Relaxed surfaces of AlCrTi2Ta2O12 (Cmmm)

Miller indices refer to the conventional cell with roughly a = 6.5 Å, b = 6.5 Å, c = 8.9 Å. A slab's termination, or an adsorbate's site, needn't be the most stable one. Unless it was free, the lattice is the bulk crystal's, which may come from another functional.

A (100) slab (6 Al, 6 Cr, 72 O, 12 Ta and 12 Ti atoms), relaxed in r2SCAN:
108
Lattice="11.0203 0 0 -3.4313 10.4725 0 0 0 24.0837" pbc="T T F"
O 4.318 0.864 7.52
O 1.897 2.618 7.478
O -0.524 4.373 7.52
O 8.113 6.1 7.52
O 5.692 7.854 7.478
O 3.271 9.609 7.52
O 1.861 0.114 8.65
O 6.693 1.633 8.646
Ta 3.136 1.721 8.631
O -0.471 1.804 8.65
O 4.266 3.432 8.65
Ta 0.659 3.516 8.631
O 8.122 3.604 8.646
O 1.933 5.122 8.65
O 5.655 5.35 8.65
O -0.533 6.869 8.646
O 3.323 7.04 8.65
Ta 6.931 6.957 8.631
O 8.06 8.668 8.65
O 0.896 8.84 8.645
Ta 4.453 8.752 8.631
O 5.728 10.358 8.65
Cr 5.511 0.001 8.746
Cr -1.715 5.237 8.746
Al 0 0 8.903
Ti 8.604 1.752 8.885
Ti 6.212 3.485 8.885
Al 3.794 5.236 8.903
Ti 1.378 6.988 8.885
Ti -1.014 8.722 8.885
O 4.272 0.896 10.095
O 1.897 2.618 10.116
O -0.479 4.339 10.095
O 8.067 6.132 10.095
O 5.692 7.854 10.116
O 3.316 9.575 10.095
O 0 0 10.742
O 8.597 1.757 10.731
O 6.219 3.48 10.731
O 3.795 5.237 10.742
O 1.371 6.994 10.731
O -1.007 8.717 10.731
O 2.319 0.72 12.042
Ti 4.327 0.858 12.042
Ta 9.795 0.888 12.042
O 6.26 1.035 12.041
O -0.038 2.428 12.042
Al 1.898 2.618 12.042
Cr 7.408 2.618 12.042
O 3.833 2.809 12.041
O 8.555 4.202 12.042
Ta 5.02 4.349 12.042
Ti -0.532 4.379 12.042
O 1.476 4.517 12.041
O 6.113 5.956 12.042
Ta 2.569 6.125 12.042
Ti 8.122 6.094 12.042
O -0.965 6.272 12.041
O 3.757 7.664 12.042
Cr 0.182 7.855 12.042
Al 5.692 7.855 12.042
O 7.627 8.046 12.041
O 1.329 9.438 12.043
Ta -2.206 9.585 12.042
Ti 3.262 9.616 12.042
O 5.271 9.753 12.041
O 0 0 13.342
O 3.795 5.237 13.342
O 8.596 1.757 13.353
O 6.219 3.48 13.353
O 1.37 6.993 13.353
O -1.007 8.716 13.353
O 4.274 0.898 13.988
O 1.898 2.619 13.968
O -0.477 4.341 13.988
O 8.068 6.134 13.988
O 5.692 7.855 13.968
O 3.317 9.577 13.988
Al 0.001 0.001 15.18
Ti 8.604 1.752 15.199
Ti 6.211 3.485 15.199
Al 3.795 5.237 15.18
Ti 1.378 6.988 15.199
Ti -1.014 8.721 15.199
Cr 5.51 0 15.337
Cr -1.716 5.236 15.338
O 1.862 0.115 15.434
O 6.694 1.633 15.438
O -0.471 1.805 15.434
O 4.266 3.433 15.434
O 8.122 3.604 15.438
O 1.934 5.123 15.434
O 5.656 5.351 15.434
O -0.532 6.869 15.438
O 3.324 7.041 15.434
O 8.061 8.669 15.434
O 0.896 8.841 15.438
O 5.729 10.359 15.434
Ta 3.136 1.721 15.453
Ta 0.659 3.516 15.453
Ta 6.931 6.957 15.453
Ta 4.453 8.753 15.453
O 4.319 0.864 16.563
O 1.898 2.619 16.605
O -0.523 4.373 16.563
O 8.113 6.101 16.563
O 5.692 7.855 16.605
O 3.271 9.61 16.563

A (100) slab with OH added as an adsorbate (6 Al, 6 Cr, 1 H, 73 O, 12 Ta and 12 Ti atoms, net moment 1 μB), relaxed in r2SCAN with the first 66 atoms held:
110
Lattice="11.0203 0 0 -3.4313 10.4725 0 0 0 24.0837" pbc="T T F"
O 1.897 2.618 6.228
O 5.692 7.854 6.228
O 4.318 0.864 6.27
O -0.524 4.373 6.27
O 8.113 6.1 6.27
O 3.271 9.609 6.27
O 1.861 0.114 7.4
O 6.693 1.633 7.396
Ta 3.136 1.721 7.381
O -0.471 1.804 7.4
O 4.266 3.432 7.4
Ta 0.659 3.516 7.381
O 8.122 3.604 7.396
O 1.933 5.122 7.4
O 5.655 5.35 7.4
O -0.533 6.869 7.396
O 3.323 7.04 7.4
Ta 6.931 6.957 7.381
O 8.06 8.668 7.4
O 0.896 8.84 7.395
Ta 4.453 8.752 7.381
O 5.728 10.358 7.4
Cr 5.511 0.001 7.496
Cr -1.715 5.237 7.496
Ti 8.604 1.752 7.635
Ti 6.212 3.485 7.635
Ti 1.378 6.988 7.635
Ti -1.014 8.722 7.635
Al 0 0 7.653
Al 3.794 5.236 7.653
O 4.272 0.896 8.845
O -0.479 4.339 8.845
O 8.067 6.132 8.845
O 3.316 9.575 8.845
O 1.897 2.618 8.866
O 5.692 7.854 8.866
O 0 0 9.492
O 8.597 1.757 9.481
O 6.219 3.48 9.481
O 3.795 5.237 9.492
O 1.371 6.994 9.481
O -1.007 8.717 9.481
O 2.319 0.72 10.792
Ti 4.327 0.858 10.792
Ta 9.795 0.888 10.792
O 6.26 1.035 10.791
O -0.038 2.428 10.792
Al 1.898 2.618 10.792
Cr 7.408 2.618 10.792
O 3.833 2.809 10.791
O 8.555 4.202 10.792
Ta 5.02 4.349 10.792
Ti -0.532 4.379 10.792
O 1.476 4.517 10.791
O 6.113 5.956 10.792
Ta 2.569 6.125 10.792
Ti 8.122 6.094 10.792
O -0.965 6.272 10.791
O 3.757 7.664 10.792
Cr 0.182 7.855 10.792
Al 5.692 7.855 10.792
O 7.627 8.046 10.791
O 1.329 9.438 10.793
Ta -2.206 9.585 10.792
Ti 3.262 9.616 10.792
O 5.271 9.753 10.791
O 10.986 0.012 12.085
O 8.588 1.765 12.109
O 6.216 3.477 12.109
O 3.801 5.232 12.097
O 1.376 6.972 12.083
O -1.038 8.742 12.08
O 1.855 2.673 12.713
O 5.726 7.818 12.715
O 4.292 0.939 12.763
O -0.54 4.369 12.759
O 8.107 6.073 12.758
O 3.346 9.588 12.767
Al 11.003 0.015 13.903
Al 3.794 5.24 13.939
Ti 1.351 7.034 13.923
Ti 8.611 1.767 13.95
Ti 6.189 3.475 13.953
O 1.817 0.188 14.092
Ta 0.715 3.526 14.123
Ta 6.899 7 14.106
O 0.968 8.826 14.073
Cr 2.077 10.47 14.083
O 6.683 1.639 14.215
Ta 3.13 1.671 14.214
O -0.487 1.833 14.173
O 4.261 3.423 14.207
O 8.113 3.616 14.242
O 1.941 5.108 14.183
Cr -1.711 5.241 14.203
O 5.668 5.354 14.189
O -0.502 6.819 14.176
O 3.34 7.042 14.187
O 8.007 8.682 14.152
O 5.71 10.365 14.2
Ti -1.053 8.726 14.298
Ta 4.411 8.765 14.252
O 8.178 6.105 15.248
O 1.875 2.628 15.333
O -0.569 4.404 15.261
O 5.706 7.84 15.337
O 4.262 0.792 15.353
O 3.249 9.609 15.366
O -0.866 8.923 16.061
H -0.271 9.591 16.432

A (100) slab with OH added as an adsorbate (6 Al, 6 Cr, 1 H, 73 O, 12 Ta and 12 Ti atoms, net moment 1 μB), relaxed in r2SCAN with the first 66 atoms held:
110
Lattice="11.0203 0 0 -3.4313 10.4725 0 0 0 24.0837" pbc="T T F"
O 1.897 2.618 6.228
O 5.692 7.854 6.228
O 4.318 0.864 6.27
O -0.524 4.373 6.27
O 8.113 6.1 6.27
O 3.271 9.609 6.27
O 1.861 0.114 7.4
O 6.693 1.633 7.396
Ta 3.136 1.721 7.381
O -0.471 1.804 7.4
O 4.266 3.432 7.4
Ta 0.659 3.516 7.381
O 8.122 3.604 7.396
O 1.933 5.122 7.4
O 5.655 5.35 7.4
O -0.533 6.869 7.396
O 3.323 7.04 7.4
Ta 6.931 6.957 7.381
O 8.06 8.668 7.4
O 0.896 8.84 7.395
Ta 4.453 8.752 7.381
O 5.728 10.358 7.4
Cr 5.511 0.001 7.496
Cr -1.715 5.237 7.496
Ti 8.604 1.752 7.635
Ti 6.212 3.485 7.635
Ti 1.378 6.988 7.635
Ti -1.014 8.722 7.635
Al 0 0 7.653
Al 3.794 5.236 7.653
O 4.272 0.896 8.845
O -0.479 4.339 8.845
O 8.067 6.132 8.845
O 3.316 9.575 8.845
O 1.897 2.618 8.866
O 5.692 7.854 8.866
O 0 0 9.492
O 8.597 1.757 9.481
O 6.219 3.48 9.481
O 3.795 5.237 9.492
O 1.371 6.994 9.481
O -1.007 8.717 9.481
O 2.319 0.72 10.792
Ti 4.327 0.858 10.792
Ta 9.795 0.888 10.792
O 6.26 1.035 10.791
O -0.038 2.428 10.792
Al 1.898 2.618 10.792
Cr 7.408 2.618 10.792
O 3.833 2.809 10.791
O 8.555 4.202 10.792
Ta 5.02 4.349 10.792
Ti -0.532 4.379 10.792
O 1.476 4.517 10.791
O 6.113 5.956 10.792
Ta 2.569 6.125 10.792
Ti 8.122 6.094 10.792
O -0.965 6.272 10.791
O 3.757 7.664 10.792
Cr 0.182 7.855 10.792
Al 5.692 7.855 10.792
O 7.627 8.046 10.791
O 1.329 9.438 10.793
Ta -2.206 9.585 10.792
Ti 3.262 9.616 10.792
O 5.271 9.753 10.791
O 0 0.001 12.046
O 8.576 1.768 12.092
O 6.213 3.479 12.104
O 3.794 5.236 12.097
O 1.376 6.993 12.104
O -0.991 8.699 12.092
O 1.957 2.604 12.713
O 5.633 7.872 12.714
O 4.345 0.868 12.752
O -0.462 4.353 12.764
O 8.054 6.124 12.766
O 3.248 9.61 12.754
Ti 8.641 1.739 13.93
Al 3.795 5.237 13.94
Ti -1.056 8.728 13.93
Ti 6.226 3.467 13.954
Ti 1.368 7.013 13.954
O 1.937 0.096 14.121
Ta 3.102 1.745 14.104
O -0.5 1.865 14.134
Cr -1.715 5.236 14.1
O 8.079 8.618 14.141
Ta 4.494 8.729 14.111
O 5.668 10.37 14.137
Cr 5.512 0 14.212
O 6.675 1.636 14.226
O 4.26 3.424 14.19
Ta 0.633 3.554 14.237
O 8.108 3.618 14.185
O 1.94 5.114 14.206
O 5.652 5.355 14.2
O -0.516 6.852 14.187
Ta 6.959 6.924 14.245
O 3.326 7.049 14.185
O 0.913 8.838 14.223
Al 0.001 0 14.42
O 4.365 0.838 15.255
O 1.888 2.564 15.327
O 5.683 7.88 15.325
O 3.221 9.634 15.255
O -0.524 4.384 15.365
O 8.116 6.084 15.364
O 7.591 10.447 16.146
H 0.455 0.661 16.635

A (100) slab (6 Al, 6 Cr, 72 O, 12 Ta and 12 Ti atoms), relaxed in r2SCAN with the first 66 atoms held:
108
Lattice="11.0203 0 0 -3.4313 10.4725 0 0 0 24.0837" pbc="T T F"
O 1.897 2.618 6.228
O 5.692 7.854 6.228
O 4.318 0.864 6.27
O -0.524 4.373 6.27
O 8.113 6.1 6.27
O 3.271 9.609 6.27
O 1.861 0.114 7.4
O 6.693 1.633 7.396
Ta 3.136 1.721 7.381
O -0.471 1.804 7.4
O 4.266 3.432 7.4
Ta 0.659 3.516 7.381
O 8.122 3.604 7.396
O 1.933 5.122 7.4
O 5.655 5.35 7.4
O -0.533 6.869 7.396
O 3.323 7.04 7.4
Ta 6.931 6.957 7.381
O 8.06 8.668 7.4
O 0.896 8.84 7.395
Ta 4.453 8.752 7.381
O 5.728 10.358 7.4
Cr 5.511 0.001 7.496
Cr -1.715 5.237 7.496
Ti 8.604 1.752 7.635
Ti 6.212 3.485 7.635
Ti 1.378 6.988 7.635
Ti -1.014 8.722 7.635
Al 0 0 7.653
Al 3.794 5.236 7.653
O 4.272 0.896 8.845
O -0.479 4.339 8.845
O 8.067 6.132 8.845
O 3.316 9.575 8.845
O 1.897 2.618 8.866
O 5.692 7.854 8.866
O 0 0 9.492
O 8.597 1.757 9.481
O 6.219 3.48 9.481
O 3.795 5.237 9.492
O 1.371 6.994 9.481
O -1.007 8.717 9.481
O 2.319 0.72 10.792
Ti 4.327 0.858 10.792
Ta 9.795 0.888 10.792
O 6.26 1.035 10.791
O -0.038 2.428 10.792
Al 1.898 2.618 10.792
Cr 7.408 2.618 10.792
O 3.833 2.809 10.791
O 8.555 4.202 10.792
Ta 5.02 4.349 10.792
Ti -0.532 4.379 10.792
O 1.476 4.517 10.791
O 6.113 5.956 10.792
Ta 2.569 6.125 10.792
Ti 8.122 6.094 10.792
O -0.965 6.272 10.791
O 3.757 7.664 10.792
Cr 0.182 7.855 10.792
Al 5.692 7.855 10.792
O 7.627 8.046 10.791
O 1.329 9.438 10.793
Ta -2.206 9.585 10.792
Ti 3.262 9.616 10.792
O 5.271 9.753 10.791
O 0 0 12.091
O 8.607 1.77 12.103
O 6.209 3.467 12.102
O 3.795 5.236 12.091
O 1.381 7.006 12.103
O -1.017 8.703 12.102
O 4.277 0.904 12.739
O 1.898 2.619 12.719
O -0.481 4.335 12.739
O 8.071 6.141 12.739
O 5.692 7.855 12.719
O 3.314 9.571 12.739
Al 0.001 0.001 13.929
Ti 8.666 1.838 13.949
Ti 6.15 3.4 13.949
Al 3.795 5.237 13.928
Ti 1.44 7.074 13.949
Ti -1.076 8.636 13.949
Cr 5.51 0 14.088
Cr -1.716 5.237 14.087
O 1.852 0.102 14.195
O 6.716 1.618 14.186
Ta 3.1 1.673 14.202
O -0.458 1.813 14.172
O 4.254 3.425 14.172
Ta 0.695 3.565 14.202
O 8.1 3.62 14.186
O 1.943 5.137 14.195
O 5.646 5.338 14.194
O -0.51 6.854 14.186
Ta 6.895 6.909 14.202
O 3.336 7.049 14.172
O 8.048 8.662 14.173
Ta 4.49 8.802 14.202
O 0.874 8.856 14.187
O 5.738 10.374 14.195
O 4.328 0.881 15.312
O -0.533 4.359 15.313
O 8.123 6.117 15.312
O 3.262 9.594 15.312
O 1.898 2.619 15.355
O 5.692 7.856 15.355

A (100) slab (6 Al, 6 Cr, 72 O, 12 Ta and 12 Ti atoms), relaxed in HSE06+D4 with the first 66 atoms held:
108
Lattice="11.0203 0 0 -3.4313 10.4725 0 0 0 24.0837" pbc="T T F"
O 1.897 2.618 6.228
O 5.692 7.854 6.228
O 4.318 0.864 6.27
O -0.524 4.373 6.27
O 8.113 6.1 6.27
O 3.271 9.609 6.27
O 1.861 0.114 7.4
O 6.693 1.633 7.396
Ta 3.136 1.721 7.381
O -0.471 1.804 7.4
O 4.266 3.432 7.4
Ta 0.659 3.516 7.381
O 8.122 3.604 7.396
O 1.933 5.122 7.4
O 5.655 5.35 7.4
O -0.533 6.869 7.396
O 3.323 7.04 7.4
Ta 6.931 6.957 7.381
O 8.06 8.668 7.4
O 0.896 8.84 7.395
Ta 4.453 8.752 7.381
O 5.728 10.358 7.4
Cr 5.511 0.001 7.496
Cr -1.715 5.237 7.496
Ti 8.604 1.752 7.635
Ti 6.212 3.485 7.635
Ti 1.378 6.988 7.635
Ti -1.014 8.722 7.635
Al 0 0 7.653
Al 3.794 5.236 7.653
O 4.272 0.896 8.845
O -0.479 4.339 8.845
O 8.067 6.132 8.845
O 3.316 9.575 8.845
O 1.897 2.618 8.866
O 5.692 7.854 8.866
O 0 0 9.492
O 8.597 1.757 9.481
O 6.219 3.48 9.481
O 3.795 5.237 9.492
O 1.371 6.994 9.481
O -1.007 8.717 9.481
O 2.319 0.72 10.792
Ti 4.327 0.858 10.792
Ta 9.795 0.888 10.792
O 6.26 1.035 10.791
O -0.038 2.428 10.792
Al 1.898 2.618 10.792
Cr 7.408 2.618 10.792
O 3.833 2.809 10.791
O 8.555 4.202 10.792
Ta 5.02 4.349 10.792
Ti -0.532 4.379 10.792
O 1.476 4.517 10.791
O 6.113 5.956 10.792
Ta 2.569 6.125 10.792
Ti 8.122 6.094 10.792
O -0.965 6.272 10.791
O 3.757 7.664 10.792
Cr 0.182 7.855 10.792
Al 5.692 7.855 10.792
O 7.627 8.046 10.791
O 1.329 9.438 10.793
Ta -2.206 9.585 10.792
Ti 3.262 9.616 10.792
O 5.271 9.753 10.791
O 0 0 12.075
O 8.598 1.755 12.091
O 6.217 3.481 12.091
O 3.795 5.237 12.075
O 1.373 6.991 12.091
O -1.009 8.718 12.091
O 4.271 0.9 12.714
O 1.898 2.619 12.706
O -0.475 4.339 12.714
O 8.066 6.136 12.714
O 5.692 7.855 12.706
O 3.32 9.575 12.714
Al 0.001 0.001 13.907
Ti 8.601 1.753 13.92
Ti 6.214 3.483 13.92
Al 3.795 5.237 13.907
Ti 1.376 6.99 13.92
Ti -1.012 8.72 13.92
Cr 5.51 0 14.05
Cr -1.716 5.236 14.05
O 1.867 0.106 14.152
O 6.701 1.644 14.151
Ta 3.136 1.722 14.172
O -0.48 1.807 14.152
O 4.276 3.431 14.152
Ta 0.66 3.516 14.172
O 8.114 3.594 14.15
O 1.929 5.132 14.152
O 5.662 5.342 14.152
O -0.525 6.88 14.151
O 3.314 7.044 14.152
Ta 6.93 6.958 14.172
O 8.071 8.667 14.152
O 0.889 8.83 14.15
Ta 4.454 8.752 14.172
O 5.723 10.368 14.152
O 4.317 0.866 15.268
O 1.898 2.619 15.318
O -0.521 4.372 15.268
O 8.111 6.102 15.268
O 5.692 7.855 15.318
O 3.273 9.608 15.268

A (100) slab with OH added as an adsorbate (6 Al, 6 Cr, 1 H, 73 O, 12 Ta and 12 Ti atoms, net moment 1 μB), relaxed in HSE06+D4 with the first 66 atoms held:
110
Lattice="11.0203 0 0 -3.4313 10.4725 0 0 0 24.0837" pbc="T T F"
O 1.897 2.618 6.228
O 5.692 7.854 6.228
O 4.318 0.864 6.27
O -0.524 4.373 6.27
O 8.113 6.1 6.27
O 3.271 9.609 6.27
O 1.861 0.114 7.4
O 6.693 1.633 7.396
Ta 3.136 1.721 7.381
O -0.471 1.804 7.4
O 4.266 3.432 7.4
Ta 0.659 3.516 7.381
O 8.122 3.604 7.396
O 1.933 5.122 7.4
O 5.655 5.35 7.4
O -0.533 6.869 7.396
O 3.323 7.04 7.4
Ta 6.931 6.957 7.381
O 8.06 8.668 7.4
O 0.896 8.84 7.395
Ta 4.453 8.752 7.381
O 5.728 10.358 7.4
Cr 5.511 0.001 7.496
Cr -1.715 5.237 7.496
Ti 8.604 1.752 7.635
Ti 6.212 3.485 7.635
Ti 1.378 6.988 7.635
Ti -1.014 8.722 7.635
Al 0 0 7.653
Al 3.794 5.236 7.653
O 4.272 0.896 8.845
O -0.479 4.339 8.845
O 8.067 6.132 8.845
O 3.316 9.575 8.845
O 1.897 2.618 8.866
O 5.692 7.854 8.866
O 0 0 9.492
O 8.597 1.757 9.481
O 6.219 3.48 9.481
O 3.795 5.237 9.492
O 1.371 6.994 9.481
O -1.007 8.717 9.481
O 2.319 0.72 10.792
Ti 4.327 0.858 10.792
Ta 9.795 0.888 10.792
O 6.26 1.035 10.791
O -0.038 2.428 10.792
Al 1.898 2.618 10.792
Cr 7.408 2.618 10.792
O 3.833 2.809 10.791
O 8.555 4.202 10.792
Ta 5.02 4.349 10.792
Ti -0.532 4.379 10.792
O 1.476 4.517 10.791
O 6.113 5.956 10.792
Ta 2.569 6.125 10.792
Ti 8.122 6.094 10.792
O -0.965 6.272 10.791
O 3.757 7.664 10.792
Cr 0.182 7.855 10.792
Al 5.692 7.855 10.792
O 7.627 8.046 10.791
O 1.329 9.438 10.793
Ta -2.206 9.585 10.792
Ti 3.262 9.616 10.792
O 5.271 9.753 10.791
O 10.985 0.012 12.07
O 8.592 1.766 12.098
O 6.213 3.478 12.097
O 3.801 5.232 12.082
O 1.38 6.973 12.07
O -1.041 8.745 12.072
O 4.287 0.937 12.738
O 1.856 2.671 12.703
O -0.538 4.368 12.736
O 8.106 6.074 12.735
O 5.722 7.817 12.706
O 3.349 9.585 12.742
Al 10.999 0.013 13.881
Ti 8.618 1.781 13.922
Ti 6.182 3.461 13.925
Al 3.795 5.241 13.915
Ti 1.353 7.044 13.895
O 0.964 8.811 14.04
Cr 2.077 10.468 14.045
O 1.812 0.182 14.064
O -0.498 1.84 14.145
Ta 0.719 3.534 14.097
O -0.497 6.819 14.132
Ta 6.894 6.991 14.081
O 8.008 8.674 14.117
Ta 3.117 1.664 14.178
O 6.69 1.652 14.179
O 4.272 3.418 14.174
O 8.112 3.61 14.201
O 1.938 5.11 14.154
Cr -1.708 5.242 14.161
O 5.672 5.347 14.162
O 3.331 7.043 14.157
Ti -1.064 8.711 14.246
Ta 4.418 8.766 14.216
O 5.706 10.374 14.172
O -0.577 4.41 15.215
O 8.187 6.098 15.2
O 4.258 0.793 15.302
O 1.874 2.63 15.297
O 5.707 7.836 15.301
O 3.253 9.606 15.317
O -0.875 8.905 15.995
H -0.283 9.56 16.384
